Relaxed structures: W3Ca on amorphous ZrO2

The learned potential PET-MAD made the oxide and the electrode by melting and quenching. DFT then relaxed the atoms toward forces of 0.1 eV/Å.

A periodic stack of oxide and electrode (Ca13O84W40Zr42), relaxed in r2SCAN:
179
Lattice="10.5 0 0 0 10.5 0 0 0 25.8781" pbc="T T T"
O 9.117 0.669 0.172
Zr 3.917 2.46 0.194
Zr 4.44 9.32 0.179
Zr 1.757 6.027 0.35
O 3.842 7.276 0.395
O 8.513 7.439 0.903
Zr 9.861 9.16 0.878
Zr 0.134 2.314 1.051
O 0.825 7.636 1.239
O 0.794 0.268 1.321
O 3.925 0.491 1.326
Zr 7.309 0.977 1.321
O 1.022 4.25 1.256
O 5.817 2.694 1.389
O 8.592 2.727 1.678
O 5.666 8.545 1.72
Zr 7.356 4.357 1.927
O 5.719 5.805 1.909
O 8.249 9.73 2.065
O 3.25 2.796 2.153
O 2.708 5.96 2.307
O 3.032 8.844 2.381
Zr 7.467 7.869 2.586
Zr 2.357 0.227 2.671
Zr 4.347 7.255 2.793
O 8.277 5.855 2.98
O 0.677 2.362 3.121
Zr 1.988 4.138 3.207
O 6.516 0.967 3.252
Zr 1.376 7.585 3.282
Zr 4.949 2.405 3.37
O 6.557 3.764 3.762
O 0.679 5.678 3.832
O 1.039 9.642 3.898
O 5.914 7.427 4.088
O 3.478 1.023 4.205
O 3.882 4.121 4.258
O 9.105 0.805 4.389
O 8.436 8.178 4.49
O 3.123 7.352 4.584
Zr 9.394 6.177 4.653
O 9.166 4.089 5.025
Zr 10.335 2.421 5.054
O 1.565 3.491 5.248
Zr 7.23 0.808 5.264
Zr 10.035 9.71 5.357
O 5.543 2.071 5.472
O 0.331 7.685 5.601
O 5.722 9.875 5.561
Zr 7.027 4.038 5.699
Zr 6.837 8.074 5.818
O 7.608 5.99 5.946
Zr 4.106 0.48 6.112
Zr 3.389 3.962 6.195
O 0.371 0.828 6.298
Zr 2.26 7.539 6.376
O 8.161 9.794 6.44
O 7.949 2.361 6.537
O 2.847 9.502 6.633
O 5.387 4.321 6.965
O 2.603 5.617 6.995
O 3.303 2.161 7.139
O 6.444 7.839 7.681
Ca 1.651 0.957 8.369
Ca 6.054 5.9 8.551
Ca 5.055 2.508 8.69
W 3.592 9.054 8.676
Ca 8.617 2.748 8.771
Ca 7.003 9.651 8.769
Ca 2.291 5.875 9.231
W 2.038 8.917 10.623
W 4.494 10.444 10.649
W 4.672 7.711 10.664
Ca 9.344 7.086 11.063
Ca 9.698 0.141 11.323
W 4.447 5.149 11.448
W 6.825 1.372 11.471
W 6.881 4.04 11.536
W 4.319 2.647 11.666
Ca 0.302 3.777 11.665
W 6.662 9.236 12.075
W 2.474 6.705 12.248
W 2.381 0.7 12.256
W 6.202 6.67 12.779
W 3.909 8.763 12.898
W 1.027 8.918 13.081
W 5.061 0.759 13.335
W 8.372 2.556 13.483
W 2.566 3.595 13.541
W 8.37 5.231 13.578
W 5.635 3.762 13.882
W 7.919 0.019 14.045
W 0.542 1.374 14.041
W 8.428 7.964 13.96
W 0.602 6.355 14.098
W 3.926 5.813 14.323
W 2.887 0.26 14.757
W 5.631 8.827 14.831
W 0.089 3.928 15.017
W 2.638 8.046 15.152
W 10.466 9.512 15.302
W 6.066 1.551 15.407
W 6.571 6.312 15.447
W 3.597 2.818 15.632
W 9.15 1.515 15.764
W 7.752 3.837 15.839
W 9.408 6.22 16.057
W 2.169 5.203 16.327
W 4.328 6.73 16.94
W 0.93 7.518 16.948
Ca 8.019 9.039 16.94
W 5.116 4.304 17.029
Ca 3.903 9.955 17.566
Ca 1.075 1.689 17.768
W 7.577 5.419 17.81
Ca 6.816 1.711 18.134
Zr 0.245 5.227 18.653
O 4.356 7.912 18.748
O 5.406 3.42 18.826
O 0.586 7.312 19.051
O 7.324 9.359 19.078
Zr 6.319 7.597 19.173
O 2.177 10.353 19.341
O 8.694 4.913 19.368
O 5.221 0.628 19.486
O 0.288 2.988 19.603
O 1.994 5.24 19.919
O 7.865 1.715 20.132
Zr 0.853 8.95 20.072
Zr 3.653 6.444 20.162
Zr 5.09 2.806 20.647
O 3.121 1.957 20.71
Zr 8.857 3.408 20.711
O 5.71 6.486 20.727
O 2.823 8.339 20.824
O 9.49 9.692 20.769
Zr 3.747 10.387 20.75
Zr 7.135 10.436 20.785
Zr 1.795 3.531 20.961
O 5.653 9.035 21.261
O 3.853 4.315 21.358
O 6.757 3.713 21.579
O 10.449 4.53 21.574
O 5.475 1.076 21.878
O 0.682 8.164 22.188
O 3.775 6.65 22.328
O 2.667 10.309 22.516
Zr 5.849 7.514 22.736
O 7.92 7.761 22.744
Zr 9.461 9.076 22.704
O 8.922 2.892 22.752
O 7.789 0.096 22.916
O 1.844 3.622 23.067
Zr 2.581 8.136 23.084
O 0.079 0.308 23.434
Zr 3.554 4.789 23.418
O 8.457 5.283 23.488
Zr 6.941 3.926 23.588
Zr 10.355 4.412 23.625
O 5.542 5.483 23.642
O 4.593 8.764 23.791
Zr 5.772 0.913 23.877
O 4.914 2.967 23.951
Zr 9.018 1.386 24.133
O 2.25 6.27 24.191
Zr 1.954 0.5 24.296
O 7.191 2.164 24.711
O 3.982 0.726 24.761
O 9.57 8.622 24.766
Zr 8.488 6.854 24.859
O 6.465 7.421 24.897
O 10.081 2.938 25.003
O 2.218 9.185 24.954
O 10.39 5.824 25.099
O 3.697 4.605 25.606
O 1.952 2.071 25.667
O 6.25 10.43 25.74
O 7.198 4.899 25.791
Zr 5.36 5.988 25.805

A periodic stack of oxide and electrode (Ca13O84W40Zr42), relaxed in r2SCAN:
179
Lattice="10.5 0 0 0 10.5 0 0 0 25.7043" pbc="T T T"
Zr 6.627 0.58 0.279
Zr 6.547 5.302 0.339
Zr 1.56 3.3 0.422
O 2.682 1.559 0.782
O 2.949 6.737 1.014
Zr 8.784 3.02 1.103
Zr 1.407 8.2 1.137
Zr 8.677 8.525 1.134
O 0.02 1.911 1.18
O 10.408 4.434 1.283
O 10.232 6.949 1.554
O 2.792 9.651 1.67
O 6.964 2.293 1.827
O 10.411 9.539 1.789
O 2.867 3.87 1.904
O 5.289 5.035 1.924
O 7.66 10.198 1.894
O 5.041 0.514 2.057
O 7.98 4.648 2.284
Zr 3.671 2.019 2.612
Zr 3.337 5.708 2.75
O 7.845 7.43 2.71
Zr 0.034 0.736 2.866
Zr 9.695 5.686 3.09
O 2.179 7.685 3.207
Zr 6.271 3.936 3.344
Zr 3.828 9.063 3.337
Zr 6.735 0.725 3.421
O 1.737 1.704 3.52
O 8.897 1.628 3.57
O 1.447 5.263 3.735
O 4.743 7.208 3.658
O 4.38 4.406 4.31
O 5.606 9.567 4.288
Zr 6.852 7.854 4.415
O 4.038 1.191 4.537
O 8.006 9.628 4.457
O 9.686 4.148 4.62
O 10.128 7.099 4.592
O 0.375 10.208 4.679
O 6.722 2.425 4.888
O 6.791 5.631 4.947
O 2.87 9.308 5.13
Zr 1.511 7.545 5.199
Zr 1.24 4.183 5.449
Zr 1.991 0.963 5.463
Zr 8.855 2.356 5.676
O 0.387 2.262 5.919
Zr 8.811 5.722 5.864
Zr 4.815 5.79 5.862
O 2.793 6.156 5.887
Zr 9.394 9.416 5.886
Zr 4.734 2.45 6.084
O 2.739 2.924 6.142
O 8.152 7.697 6.218
O 5.514 7.597 6.44
Ca 4.693 9.727 6.464
O 8.827 0.606 6.737
O 0.317 5.34 6.741
O 0.596 8.501 6.762
O 8.39 3.758 7.025
O 5.156 4.262 7.074
O 5.455 1.355 7.571
Ca 7.077 7.511 8.27
Ca 6.67 3.385 8.547
Ca 9.904 4.649 8.687
Ca 1.228 8.195 8.847
Ca 5.12 0.229 9.717
Ca 2.573 2.659 10.03
Ca 9.612 0.689 10.237
Ca 3.968 6.273 10.576
W 9.547 6.938 10.929
W 7.333 5.538 10.979
W 2.379 9.828 11.37
W 6.865 8.189 11.495
W 9.107 3.794 11.586
W 6.26 3.007 11.919
W 0.893 5.111 12.211
W 6.449 0.162 12.493
W 0.983 7.877 12.497
W 3.826 1.046 12.594
W 1.033 2.531 12.644
W 4.437 8.569 12.629
W 8.996 9.27 12.575
W 3.727 3.726 12.815
W 8.671 1.545 13.114
W 5.831 5.83 13.088
W 8.728 6.376 13.249
W 0.873 0.106 13.356
W 3.055 6.198 13.589
W 9.48 4.066 14.151
W 6.996 8.221 14.199
W 5.998 2.41 14.358
W 2.49 8.689 14.471
W 1.669 3.943 14.755
W 0.443 6.438 14.848
W 5.087 10.039 14.812
W 3.033 1.425 14.968
W 9.941 8.966 15.021
W 7.74 0.247 15.107
W 10.403 1.714 15.273
W 4.293 4.259 15.337
W 7.016 5.25 15.384
W 5.013 7.147 15.528
W 8.08 2.921 15.962
W 2.703 6.15 16.298
W 8.413 7.251 16.356
W 1.388 10.313 16.473
W 9.948 4.994 16.694
W 3.684 9.031 16.841
W 1.061 7.91 17.225
Ca 5.438 1.301 17.49
Ca 1.803 2.756 17.575
O 7.738 8.018 18.103
Ca 9.204 0.727 18.224
O 0.232 4.199 18.548
Ca 5.145 4.999 18.467
O 4.461 9.748 18.486
O 2.996 3.694 19.165
Zr 9.423 7.771 19.248
Zr 6.036 8.382 19.197
Zr 1.801 5.584 19.272
O 5.667 2.644 19.39
O 1.12 7.66 19.372
Zr 2.521 9.298 19.619
O 8.489 2.414 19.663
O 9.308 9.719 19.87
O 5.993 6.539 19.993
O 9.289 5.923 20.152
O 3.441 5.971 20.284
O 6.399 10.138 20.346
Zr 9.836 3.78 20.37
Zr 3.959 2.707 20.544
O 3.215 0.69 20.599
O 4.267 8.505 20.712
Zr 6.962 2.612 21.036
O 1.018 4.785 21.122
O 1.418 9.524 21.478
Zr 8.102 9.748 21.462
O 5.279 4.032 21.628
O 0.102 2.23 21.682
O 8.22 4.098 21.709
Zr 4.747 6.459 21.681
Zr 8.447 6.279 21.982
Zr 4.773 10.028 22.034
Zr 1.691 0.973 22.108
O 5.308 1.607 22.071
O 8.087 1.238 22.207
O 2.713 2.876 22.171
O 9.27 8.269 22.413
O 6.67 6.643 22.805
O 6.518 9.517 22.859
O 1.775 6.964 22.995
Zr 1.583 4.659 23.089
O 3.664 5.32 23.212
O 4.44 8.01 23.226
O 9.899 5.763 23.314
Zr 0.63 8.525 23.288
O 3.221 0.243 23.368
O 0.261 0.28 23.56
Zr 9.501 1.841 23.566
Zr 4.571 3.105 23.633
O 0.26 3.28 24.258
Zr 6.393 8.11 24.372
O 2.829 3.365 24.58
Zr 3.279 6.843 24.614
O 5.845 4.072 24.71
O 5.041 1.468 24.967
O 2.296 8.74 24.978
O 1.473 5.483 25.079
O 8.243 1.703 25.198
O 10.347 8.017 25.154
O 7.762 9.462 25.217
Zr 9.901 5.823 25.35
O 5.236 6.681 25.324
O 8.372 4.409 25.395
Zr 3.531 0.029 25.455
O 7.867 6.922 25.588
O 5.235 9.453 25.555

A periodic stack of oxide and electrode (Ca13O84W40Zr42), relaxed in r2SCAN:
179
Lattice="10.5 0 0 0 10.5 0 0 0 25.3406" pbc="T T T"
O 2.723 2.178 0.098
Zr 7.377 9.579 0.089
Zr 3.718 4.109 0.182
O 5.419 5.409 0.243
Zr 7.412 2.283 0.427
O 9.325 3.256 0.448
O 1.52 8.21 0.481
O 9.415 8.942 0.738
O 0.657 0.811 0.899
O 2.705 5.642 1.049
O 5.865 0.273 1.199
O 8.378 0.663 1.191
O 7.721 6.1 1.169
O 3.164 10.445 1.409
O 10.476 5.918 1.582
Zr 5.745 6.81 1.729
O 1.104 3.389 1.766
O 4.409 8.278 1.813
O 7.069 8.475 1.991
O 7.26 3.199 2.247
Zr 2.28 8.744 2.237
Zr 2.316 1.705 2.262
O 3.761 3.5 2.312
Zr 9.014 7.224 2.394
Zr 9.833 0.118 2.489
Zr 9.518 3.878 2.464
Zr 2.115 4.922 2.947
O 0.095 8.556 3.028
Zr 5.324 9.856 3.046
O 2.317 6.961 3.247
O 1.454 0.06 3.275
Zr 5.602 2.57 3.312
O 4.085 1.074 3.428
O 9.899 2.055 3.36
O 8.621 5.423 3.425
O 5.692 6.339 3.615
O 6.574 0.906 3.904
O 0.375 4.463 4.08
O 3.593 9.105 4.125
O 9.051 10.223 4.314
O 2.109 2.387 4.38
O 8.686 7.529 4.608
O 3.034 5.107 4.824
O 6.255 9.081 4.769
O 5.452 3.459 4.982
Zr 2.574 0.266 5.086
Zr 2.776 7.25 5.181
Zr 10.356 8.8 5.229
Zr 9.476 5.66 5.323
Zr 6.331 7.153 5.322
Zr 0.209 2.598 5.425
O 0.668 6.832 5.492
O 8.923 3.62 5.623
Zr 7.53 10.441 5.668
O 1.862 8.966 5.898
O 0.618 0.642 5.975
Zr 3.418 3.448 6.014
O 7.404 5.654 6.185
O 4.522 7.141 6.242
O 3.606 1.394 6.334
Zr 7.039 3.598 6.633
O 6.724 1.538 6.658
O 1.489 3.638 6.699
O 9.138 9.302 6.753
O 4.905 3.807 7.423
W 10.074 0.326 7.948
Ca 4.886 0.895 8.044
W 8 6.244 8.107
W 8.024 1.486 8.374
W 8.011 8.688 8.407
Ca 4.849 7.425 8.498
Ca 0.925 4.79 8.72
W 5.474 3.973 9.327
W 7.987 4.252 9.747
W 1.378 0.894 10.037
W 9.81 2.357 10.086
W 9.508 7.059 10.102
W 9.118 10.001 10.339
W 6.68 1.752 10.549
W 6.294 9.764 10.538
W 1.121 8.634 10.602
W 3.809 2.483 10.784
W 3.725 10.361 10.889
W 3.828 5.106 11.008
Ca 6.783 6.879 11.298
W 3.418 7.791 11.28
W 1.427 3.313 11.553
W 9.501 4.934 11.797
W 0.189 0.586 12.224
W 1.5 6.037 12.24
W 6.159 4.05 12.257
W 8.596 2.351 12.381
W 9.757 8.266 12.44
W 7.699 10.238 12.74
W 5.459 1.583 12.868
W 2.699 1.25 13.027
W 4.925 9.354 13.155
W 4.403 6.598 13.286
W 3.539 3.909 13.388
Ca 1.857 8.8 13.751
W 7.991 4.729 14.081
W 10.338 6.323 14.107
W 7.241 2.351 14.663
Ca 0.683 3.294 14.679
W 2.534 5.977 14.903
Ca 7.568 7.665 14.862
W 5.509 4.995 15.041
W 6.302 10.391 15.025
Ca 9.606 0.178 15.186
W 3.741 10.484 15.241
W 4.646 2.442 15.298
W 4.381 8.026 15.686
W 3.576 4.334 16.599
Ca 1.266 8.194 17.024
Ca 8.679 4.012 17.309
Ca 6.039 6.389 17.796
Ca 6.765 1.188 18.047
Ca 2.439 1.555 18.03
O 1.313 6.4 18.308
Zr 4.387 9.272 18.331
O 3.011 3.845 18.624
O 2.229 9.709 18.632
O 6.53 9.486 18.837
O 4.676 1.401 18.891
O 9.952 8.394 18.931
O 6.954 3.513 18.954
Zr 3.156 5.951 19.021
O 4.599 7.508 19.448
O 9.523 4.666 19.506
Zr 4.741 3.222 19.675
O 7.19 6.458 19.741
Zr 0.125 6.475 19.873
Zr 7.997 8.636 19.861
Zr 0.695 9.765 19.987
O 1.261 1.355 20.169
Zr 0.221 3.129 20.523
Zr 7.678 4.52 20.538
O 1.525 7.853 20.695
O 9.02 10.238 20.695
O 1.209 4.932 20.825
O 3.902 5.43 20.947
O 3.458 2.748 21.233
Zr 5.543 6.734 21.247
O 9.252 7.28 21.157
O 3.518 9.994 21.312
O 8.969 2.774 21.421
O 6.015 3.664 21.358
O 6.81 8.558 21.571
O 6.59 0.973 21.768
O 0.942 10.042 21.971
Zr 2.423 1.096 22.084
Zr 5.308 9.85 22.292
Zr 8.565 0.855 22.399
Zr 2.576 4.523 22.41
O 7.156 5.913 22.425
O 4.382 7.894 22.411
O 1.236 2.819 22.518
Zr 2.319 8.364 22.512
Zr 5.736 2.624 23.059
Zr 8.812 7.593 23.06
O 4.298 1.144 23.161
O 2.281 6.422 23.256
O 4.224 4.04 23.509
O 0.371 7.991 23.598
O 8.824 9.59 23.584
O 10.167 1.209 23.844
O 2.375 10.091 23.943
O 7.281 1.022 24.137
O 7.245 3.608 24.071
O 9.424 5.979 24.203
O 5.454 9.601 24.283
O 1.633 4.376 24.481
O 7.259 7.674 24.461
Zr 7.335 5.562 24.609
Zr 0.279 9.81 24.647
Zr 0.627 2.616 24.985
Zr 0.94 6.357 25.037
Zr 4.251 0.533 25.19
O 5.282 2.456 25.337

A periodic stack of oxide and electrode (Ca13O84W40Zr42), relaxed in r2SCAN:
179
Lattice="10.5 0 0 0 10.5 0 0 0 25.2404" pbc="T T T"
O 8.161 0.04 0.137
Zr 3.691 9.255 0.104
O 8.573 3.095 0.236
O 6.01 3.909 0.2
Zr 7.287 8.7 0.16
Zr 7.851 5.21 0.258
Zr 6.769 1.676 0.397
Zr 4.58 5.472 0.558
O 0.045 1.385 1.017
O 8.555 7.167 1.11
O 3.885 7.406 1.103
O 0.495 4.014 1.181
O 10.362 9.255 1.383
O 0.73 6.695 1.486
O 2.73 10.042 1.641
O 5.187 1.58 1.813
O 3.352 4.35 1.755
O 6.082 8.969 1.881
Zr 9.459 2.854 2.237
O 5.788 5.947 2.22
O 7.736 1.681 2.292
O 8.212 4.582 2.272
Zr 1.019 0.144 2.489
Zr 1.463 5.143 2.677
Zr 9.721 7.789 2.81
Zr 4.854 7.605 2.968
Zr 6.447 0.286 3.15
Zr 3.988 2.623 3.056
O 2.267 1.635 3.469
O 10.21 1.434 3.649
O 0.131 3.909 3.64
O 3.09 6.756 3.7
O 8.145 9.447 3.693
Zr 7.102 5.228 3.822
O 0.452 6.569 3.913
O 0.377 9.264 3.99
O 5.435 3.833 4.093
O 8.242 6.899 4.071
O 5.454 9.167 4.333
O 4.942 1.273 4.445
O 2.676 4.065 4.364
O 5.652 6.562 4.745
Zr 9.229 0.197 5.027
O 7.485 1.227 4.984
Zr 1.026 2.662 5.028
Zr 1.701 7.714 5.147
Zr 4.059 5.27 5.314
Zr 7.188 8.253 5.432
O 7.739 4.237 5.482
O 2.758 9.405 5.57
Zr 6.226 2.697 5.805
Zr 4.51 10.214 5.898
O 0.05 1.171 6.263
O 0.344 4.122 6.267
O 3.025 6.593 6.314
O 8.548 9.441 6.393
Zr 9.353 5.561 6.597
O 0.333 7.204 6.552
O 4.955 4.131 6.715
O 7.739 6.935 6.8
O 5.825 9.06 6.923
O 5.158 1.315 7.047
Ca 9.588 8.373 8.071
W 0.574 3.619 8.232
Ca 2.093 6.707 8.284
W 0.04 1.244 8.363
Ca 3.841 2.814 8.352
Ca 6.134 7.356 8.492
Ca 6.595 0.401 8.646
W 7.134 4.126 8.653
W 9.56 5.314 9.392
W 1.78 9.812 9.908
W 8.843 2.735 10.023
W 1.595 4.537 10.388
W 1.474 1.941 10.457
W 9.748 10.379 10.45
W 4.444 5.628 10.64
W 6.131 3.032 10.764
W 7.331 5.499 10.791
W 3.746 8.27 10.889
W 0.869 7.562 10.972
W 8.722 7.633 11.179
W 4.407 0.47 11.532
W 3.638 3.072 11.67
W 6.199 8.406 11.737
W 7.363 0.808 11.762
W 10.116 5.172 12.142
W 9.99 1.801 12.286
W 2.616 5.845 12.448
W 1.488 10.229 12.381
W 7.876 3.641 12.741
W 5.52 5.198 12.901
W 9.091 9.512 12.939
W 1.603 2.982 13.3
W 8.197 6.509 13.443
W 3.404 8.638 13.43
W 5.679 2.368 13.47
W 0.54 7.809 13.501
W 3.492 0.951 13.903
W 5.889 10.154 14.005
W 5.838 7.53 14.191
W 8.075 1.385 14.34
W 3.73 3.923 14.417
W 0.069 0.581 14.474
W 0.8 5.45 14.482
W 9.764 3.497 14.577
W 3.409 6.435 14.861
Ca 8.409 8.984 15.792
Ca 6.638 4.832 15.896
Ca 1.661 9.137 16.341
Ca 1.935 2.601 16.529
Ca 5.553 1.326 16.717
Ca 9.643 5.899 17.047
Ca 5.011 8.264 17.084
Ca 9.349 2.014 17.232
O 7.322 1.912 18.15
O 7.845 5.224 18.294
O 5.638 6.73 18.541
O 0.86 9.361 18.542
O 0.762 2.465 18.584
O 5.638 10.077 18.581
O 3.134 1.038 18.904
O 3.318 8.03 18.949
O 0.335 6.186 18.971
Zr 7.546 0.159 19.304
O 5.127 3.798 19.282
Zr 7.185 3.547 19.515
Zr 0.982 0.674 19.644
Zr 4.058 6.112 19.58
Zr 0.452 4.221 19.662
Zr 7.268 6.652 19.776
Zr 1.172 7.858 19.798
O 8.161 8.507 19.829
O 2.554 4.503 19.915
Zr 4.081 9.853 19.905
O 9.511 0.605 20.074
Zr 3.662 2.658 20.075
O 9.198 3.391 20.362
O 2.159 9.691 20.848
O 5.476 6.151 21.042
O 1.802 2.016 21.099
O 2.694 6.872 21.156
O 4.488 1.087 21.252
O 7.179 10.406 21.371
O 0.138 8.221 21.494
O 4.809 8.933 21.503
O 6.944 3.344 21.564
O 0.373 5.029 21.589
Zr 8.385 1.682 21.78
O 7.931 6.866 21.882
Zr 8.688 8.84 21.926
O 3.832 3.547 21.978
Zr 8.706 4.828 22.071
Zr 2.275 5.094 22.339
Zr 2.447 8.466 22.621
O 9.37 0.101 22.825
Zr 5.52 10.485 22.848
Zr 2.703 1.801 22.997
O 9.439 3.043 22.954
Zr 5.83 6.916 22.955
Zr 5.591 3.525 23.197
O 6.817 8.762 23.31
O 6.848 1.629 23.441
O 7.112 5.012 23.429
O 3.334 10.295 23.409
O 1.666 6.57 23.579
O 1.853 3.661 23.723
O 4.436 5.307 23.705
O 4.092 7.89 23.721
O 0.987 1.278 23.963
O 4.443 2.054 24.02
O 9.246 8.402 24.137
O 9.585 5.421 24.344
O 1.395 8.942 24.405
Zr 0.091 3.081 24.618
Zr 10.171 10.311 24.709
Zr 0.173 7.125 24.872
O 5.503 10.165 24.948
O 6.346 6.761 25.01

A periodic stack of oxide and electrode (Ca13O84W40Zr42), relaxed in r2SCAN:
179
Lattice="10.5 0 0 0 10.5 0 0 0 25.7105" pbc="T T T"
Zr 9.554 0.267 0.225
Zr 4.665 5.587 0.19
Zr 1.787 8.195 0.226
Zr 7.612 3.32 0.261
O 10.344 8.805 0.318
Zr 1.907 2.894 0.421
Zr 9.382 6.645 0.677
O 0.785 1.152 0.921
O 0.841 6.552 1.12
O 5.478 10.234 1.075
O 3.196 4.415 1.232
O 5.878 2.345 1.281
O 8.729 4.785 1.322
O 2.696 9.605 1.348
O 3.378 1.803 1.406
O 3.344 7.064 1.411
O 5.935 7.777 1.499
O 8.303 9.993 1.834
O 0.853 3.85 1.868
O 8.316 2.208 1.955
O 5.658 5.06 1.962
O 8.584 7.278 2.445
Zr 4.309 8.792 2.369
Zr 6.773 0.837 2.501
Zr 1.984 5.582 2.529
Zr 1.89 0.68 2.662
Zr 4.49 3.121 2.812
Zr 9.634 3.442 2.958
Zr 6.693 6.522 3.018
O 0.264 1.795 3.449
O 0.484 9.658 3.432
Zr 8.999 9.005 3.576
O 5.671 9.94 3.7
O 2.725 2.151 3.925
O 3.367 4.704 3.934
O 0.083 5.159 3.858
O 4.929 7.347 3.903
O 3.083 9.919 3.904
O 6.149 2.239 4.024
O 2.198 7.073 3.974
O 8.387 0.301 4.374
O 6.992 5.147 4.438
O 7.419 8.089 4.58
Zr 4.432 0.987 4.791
O 8.93 2.962 4.832
Zr 1.655 8.813 5.007
O 10.281 7.804 5.249
Zr 10.283 1.332 5.365
Zr 3.721 6.343 5.44
Zr 5.703 8.753 5.479
Zr 7.325 1.718 5.634
Zr 2.73 3.477 5.592
Zr 10.419 5.871 5.676
O 3.404 8.291 6.04
O 1.046 10.398 6.137
O 1.854 5.456 6.163
O 6.19 0.07 6.338
O 0.937 2.715 6.307
O 4.461 4.603 6.347
Zr 6.739 5.188 6.342
O 5.654 6.914 6.447
O 3.648 1.907 6.551
O 8.777 5.388 6.819
O 8.916 1.23 6.935
O 6.816 3.219 6.931
Ca 1.846 1.163 7.84
Ca 8.939 3.254 8.138
Ca 4.906 2.874 8.22
Ca 7.923 10.223 8.317
Ca 8.593 6.564 10.147
Ca 2.036 8.588 10.072
W 10.276 1.336 10.618
W 0.868 3.85 10.633
W 7.325 1.405 10.825
W 6.196 3.809 10.776
W 2.342 1.361 10.934
W 4.833 0.875 11.209
W 3.673 3.615 11.374
W 8.806 3.596 11.456
W 5.993 8.865 11.532
W 8.832 9.729 11.519
W 4.593 6.018 11.807
W 2.018 5.819 12.127
W 0.9 0.062 12.69
W 3.546 9.178 12.651
W 7.03 5.28 12.843
W 9.968 5.519 12.788
W 0.479 7.984 12.783
W 1.088 3.035 12.954
W 8.925 1.413 13.063
W 6.172 2.65 13.053
W 8.298 7.749 13.126
W 3.427 1.423 13.495
W 6.404 10.308 13.534
W 5.647 7.411 13.877
W 3.965 4.562 14.014
W 8.859 3.65 14.335
W 2.887 7.048 14.267
W 9.419 9.772 14.461
W 0.939 5.05 14.893
W 1.704 9.598 15.007
W 0.472 1.664 15.092
W 8.158 6.13 15.196
W 10.465 7.477 15.238
W 4.402 9.531 15.174
W 7.678 1.368 15.322
W 6.336 4.246 15.292
W 4.991 1.922 15.449
W 7.279 8.62 15.548
W 2.466 3.122 15.928
W 2.942 0.683 16.693
Ca 4.887 6.876 17.042
Ca 9.296 3.606 17.255
Ca 10.299 10.311 17.556
Ca 1.419 6.287 17.797
Ca 6.154 10.457 17.863
Ca 5.045 3.217 18.246
Ca 8.225 7.117 18.193
O 1.937 0.404 18.538
Zr 1.864 2.585 18.862
O 10.144 6.528 19.234
O 2.898 7.452 19.194
O 6.428 1.678 19.326
O 10.267 2.77 19.346
O 8.173 4.315 19.319
O 1.751 4.654 19.648
O 6.459 6.937 19.62
Zr 2.882 9.435 19.669
O 4.764 4.928 19.837
O 4.975 9.787 19.844
O 3.617 2.121 19.887
Zr 8.339 2.257 20.129
O 8.271 8.77 20.247
Zr 10.156 4.711 20.422
Zr 6.719 5.124 20.531
O 0.862 9.37 20.483
Zr 3.181 5.895 20.627
Zr 10 7.875 20.792
Zr 5.213 1.283 20.889
Zr 6.251 8.488 20.932
O 6.556 3.091 21.326
O 8.725 6.064 21.52
O 1.126 6.635 21.597
O 4.373 7.524 21.638
O 8.901 1.231 21.797
O 3.062 9.891 21.779
O 6.54 10.437 21.801
O 0.256 4.146 22.237
O 1.228 1.7 22.287
O 2.913 4.823 22.324
O 6.23 5.52 22.441
Zr 1.09 10.174 22.516
O 4.54 2.209 22.606
O 9.919 8.794 22.619
O 7.154 8.149 22.832
Zr 8.28 10.007 22.887
Zr 2.701 2.898 23.002
Zr 9.745 2.59 23.158
Zr 5.946 3.644 23.341
Zr 1.148 5.686 23.391
Zr 3.769 8.43 23.383
Zr 7.893 6.153 23.524
O 8.135 3.944 23.604
O 10.104 0.431 23.894
O 2.007 9.278 24.105
O 9.882 6.073 24.346
O 4.874 9.899 24.311
O 1.322 3.786 24.407
O 2.49 6.862 24.398
O 4.234 4.067 24.518
O 2.896 1.666 24.642
O 6.375 2.107 24.601
O 5.025 7.327 24.679
O 7.781 10.132 24.833
O 6.539 4.97 25.084
O 9.164 2.277 25.219
O 7.841 7.329 25.261
Zr 4.722 1.213 25.444
Zr 6.337 8.741 25.422
